Relaxed crystal structures

TiV2O4 (Cmmm), relaxed in HSE06:
{"group": "Cmmm", "cell": {"a": 6.116, "b": 8.457, "c": 2.975}, "sites": [["Ti", "2a", 0, 0, 0], ["V", "4f", 0.25, 0.25, 0.5], ["O", "4h", 0.2109, 0, 0.5], ["O", "4i", 0, 0.2311, 0]]}

Mg4VO5 (I4/m), relaxed in HSE06:
{"group": "I4/m", "cell": {"a": 6.682, "c": 4.23}, "sites": [["Mg", "8h", 0.1996, 0.3989, 0], ["V", "2a", 0, 0, 0], ["O", "2b", 0, 0, 0.5], ["O", "8h", 0.1032, 0.695, 0]]}

CrTaO4 (I41md), relaxed in HSE06:
{"group": "I4_1md", "cell": {"a": 6.572, "c": 6.019}, "sites": [["Cr", "4a", 0, 0, 0], ["Ta", "4a", 0, 0, 0.4894], ["O", "8b", 0, 0.1956, 0.7502], ["O", "8b", 0, 0.1975, 0.2551]]}

CrTaO4 (Cmmm), relaxed in HSE06:
{"group": "Cmmm", "cell": {"a": 6.577, "b": 6.453, "c": 3.054}, "sites": [["Ta", "2a", 0, 0, 0], ["Cr", "2c", 0.5, 0, 0.5], ["O", "4h", 0.1946, 0, 0.5], ["O", "4i", 0, 0.3035, 0]]}
